Relaxed surfaces of ZrP (P63/mmc)

Miller indices refer to the conventional cell with roughly a = 3.7 Å, c = 12.6 Å. A slab's termination, or an adsorbate's site, needn't be the most stable one. Unless it was free, the lattice is the bulk crystal's, which may come from another functional.

A (10-10) slab (16 P and 16 Zr atoms), relaxed in r2SCAN:
32
Lattice="3.7102 0 0 0 12.5579 0 0 0 28.9235" pbc="T T F"
P 1.855 3.139 7.699
Zr 0 1.568 8.744
Zr 0 4.711 8.744
P 1.855 6.372 9.531
P 1.855 12.465 9.531
P 0 3.139 10.795
Zr 0 7.644 10.811
Zr 0 11.193 10.811
P 1.855 9.418 11.701
Zr 1.855 1.44 11.803
Zr 1.855 4.839 11.803
P 0 0.013 12.884
P 0 6.266 12.884
P 1.855 3.139 13.929
Zr 1.855 7.749 13.917
Zr 1.855 11.088 13.917
Zr 0 1.47 15.007
Zr 0 4.809 15.007
P 0 9.418 14.994
P 1.855 6.292 16.04
P 1.855 12.545 16.04
Zr 0 7.719 17.121
Zr 0 11.117 17.121
P 0 3.139 17.222
Zr 1.855 1.365 18.113
Zr 1.855 4.914 18.113
P 1.855 9.418 18.129
P 0 0.093 19.393
P 0 6.186 19.393
Zr 1.855 7.847 20.179
Zr 1.855 10.99 20.179
P 0 9.418 21.225

A (20-21) slab (28 P and 28 Zr atoms), relaxed in r2SCAN with the first 23 atoms held:
56
Lattice="3.7102 0 0 1.8551 25.3206 0 0 0 28.0142" pbc="T T F"
Zr 3.71 10.468 11.697
Zr 1.855 4.104 11.963
P 3.71 15.027 12.281
P 1.855 24.505 12.414
P 1.855 8.663 12.546
Zr 3.71 19.586 12.864
Zr 1.855 13.222 13.13
P 3.71 5.413 13.21
Zr 3.71 22.924 13.291
Zr 1.855 16.56 13.557
P 1.855 2.163 13.874
P 3.71 11.641 14.007
P 1.855 21.119 14.14
Zr 1.855 6.722 14.458
Zr 3.71 0.357 14.723
P 3.71 17.869 14.804
Zr 1.855 10.06 14.885
Zr 3.71 3.696 15.15
P 1.855 14.619 15.468
P 3.71 24.097 15.601
P 3.71 8.255 15.733
Zr 1.855 19.178 16.051
Zr 3.71 12.814 16.317
P 1.855 2.942 7.672
Zr 3.71 1.252 8.522
Zr 3.71 4.364 8.91
P 3.71 24.814 9.092
P 1.855 15.392 9.223
P 1.855 5.927 9.912
Zr 1.855 19.944 9.873
Zr 3.71 13.701 10.086
Zr 1.855 23.379 10.19
Zr 3.71 16.883 10.352
P 1.855 11.946 10.647
P 3.71 2.553 10.746
P 3.71 21.469 10.858
Zr 3.71 7.048 11.351
Zr 1.855 0.753 11.535
P 1.855 18.23 11.624
P 1.855 5.06 16.438
Zr 1.855 22.527 16.475
Zr 3.71 16.235 16.671
P 3.71 1.735 17.096
P 3.71 20.721 17.266
P 1.855 11.346 17.358
Zr 3.71 6.342 17.846
Zr 3.71 25.215 17.821
Zr 3.71 9.586 17.925
P 1.855 17.343 18.098
Zr 1.855 3.371 18.302
P 1.855 7.964 18.808
P 1.855 23.77 18.918
Zr 3.71 18.901 19.1
Zr 3.71 22.018 19.495
P 3.71 4.475 19.602
P 1.855 20.325 20.327

A (10-11) slab (32 P and 32 Zr atoms), relaxed in r2SCAN:
64
Lattice="7.4204 0 0 1.8551 12.9625 0 0 0 27.4514" pbc="T T F"
P 7.422 6.277 7.468
P 1.87 2.651 7.896
P 5.549 2.652 7.894
Zr 3.715 0.891 8.573
Zr 7.414 0.922 8.566
P 3.702 12.088 8.95
P 7.427 12.06 8.927
Zr 7.422 4.141 9.045
Zr 1.752 7.142 9.053
Zr 5.669 7.142 9.051
Zr 3.708 3.981 9.21
Zr 1.862 10.543 9.874
Zr 5.556 10.539 9.855
P 3.71 8.583 10.15
P 7.419 8.571 10.333
P 1.848 5.206 10.599
P 5.572 5.205 10.597
P 3.711 1.962 10.928
P 7.419 1.96 10.897
Zr 1.841 0.082 11.511
Zr 5.578 0.085 11.509
Zr 3.71 6.435 11.956
Zr 7.42 6.424 11.995
P 1.854 11.374 12.218
P 5.566 11.376 12.191
Zr 1.847 3.341 12.357
Zr 5.573 3.341 12.356
Zr 3.712 9.677 12.836
Zr 7.418 9.679 12.86
P 1.863 7.793 13.443
P 5.558 7.795 13.443
P 3.711 4.496 13.707
P 7.42 4.485 13.744
P 1.848 1.187 14.009
P 5.573 1.185 14.008
Zr 1.853 12.265 14.616
Zr 5.568 12.264 14.592
Zr 1.864 5.639 15.095
Zr 5.557 5.64 15.095
P 3.711 10.568 15.234
P 7.42 10.567 15.26
Zr 7.421 2.546 15.495
Zr 3.71 2.557 15.456
Zr 1.869 8.899 15.941
Zr 5.553 8.896 15.942
P 7.42 7.018 16.524
P 3.711 7.02 16.554
P 1.862 3.774 16.853
P 5.559 3.775 16.855
P 3.712 0.409 17.118
P 7.42 0.397 17.301
Zr 3.703 11.4 17.578
Zr 7.429 11.404 17.597
Zr 7.423 5 18.241
Zr 1.959 1.838 18.398
Zr 5.461 1.838 18.4
Zr 3.708 4.84 18.407
P 1.863 9.855 18.502
P 5.559 9.883 18.525
Zr 3.716 8.059 18.886
Zr 7.416 8.089 18.879
P 1.84 6.329 19.556
P 5.581 6.328 19.558
P 3.709 2.703 19.984

A (10-13) slab (40 P and 40 Zr atoms), relaxed in r2SCAN with the first 32 atoms held:
80
Lattice="7.4204 0 0 1.8551 15.8309 0 0 0 27.7441" pbc="T T F"
P 3.71 1.068 11.785
P 7.42 1.068 11.785
Zr 1.855 14.439 12.598
Zr 5.565 14.439 12.598
P 1.855 4.21 12.847
P 5.565 4.21 12.847
Zr 3.71 6.198 13.022
Zr 7.42 6.198 13.022
P 1.855 8.005 13.06
P 5.565 8.005 13.06
Zr 3.71 9.813 13.097
Zr 7.42 9.813 13.097
P 1.855 11.8 13.272
P 5.565 11.8 13.272
Zr 1.855 1.571 13.522
Zr 5.565 1.571 13.522
P 3.71 14.942 14.334
P 7.42 14.942 14.334
Zr 3.71 12.483 15.146
Zr 7.42 12.483 15.146
P 3.71 2.254 15.396
P 7.42 2.254 15.396
Zr 1.855 4.241 15.571
Zr 5.565 4.241 15.571
P 3.71 6.049 15.609
P 7.42 6.049 15.609
Zr 1.855 7.856 15.646
Zr 5.565 7.856 15.646
P 3.71 9.843 15.821
P 7.42 9.843 15.821
Zr 1.855 15.446 16.071
Zr 5.565 15.446 16.071
Zr 7.421 2.407 7.774
P 1.867 8.061 7.769
P 5.553 8.059 7.769
P 5.569 11.828 7.792
P 1.851 11.86 7.785
Zr 3.708 9.981 8.04
Zr 7.423 9.966 8.041
Zr 3.754 13.648 8.189
Zr 7.377 13.652 8.187
P 5.565 15.518 8.231
P 1.855 15.681 8.166
Zr 1.71 5.571 8.565
Zr 5.71 5.574 8.564
P 1.942 3.046 9.108
P 5.479 3.046 9.108
Zr 1.873 0.579 9.985
Zr 5.548 0.577 9.988
P 3.71 6.134 10.254
P 7.42 6.147 10.356
Zr 1.87 8.159 10.447
Zr 5.551 8.162 10.448
P 7.422 9.948 10.538
P 3.709 9.963 10.537
Zr 1.853 11.768 10.555
Zr 5.568 11.758 10.558
P 3.714 13.726 10.733
P 7.417 13.728 10.733
Zr 3.711 3.554 10.923
Zr 7.418 3.524 10.981
P 1.851 12.979 16.844
P 5.569 12.978 16.843
Zr 1.82 10.55 17.739
Zr 5.602 10.548 17.739
Zr 3.72 2.31 17.935
Zr 7.412 2.309 17.934
P 1.857 0.32 17.996
P 5.564 0.314 18.009
Zr 3.71 5.915 18.071
Zr 7.421 5.919 18.092
P 1.852 4.087 18.326
P 5.569 4.098 18.332
P 1.86 7.868 18.415
P 5.561 7.87 18.414
Zr 3.71 13.521 18.388
Zr 7.42 13.486 18.413
P 3.712 11.226 19.519
P 7.422 11.196 19.465
Zr 3.711 8.817 19.812
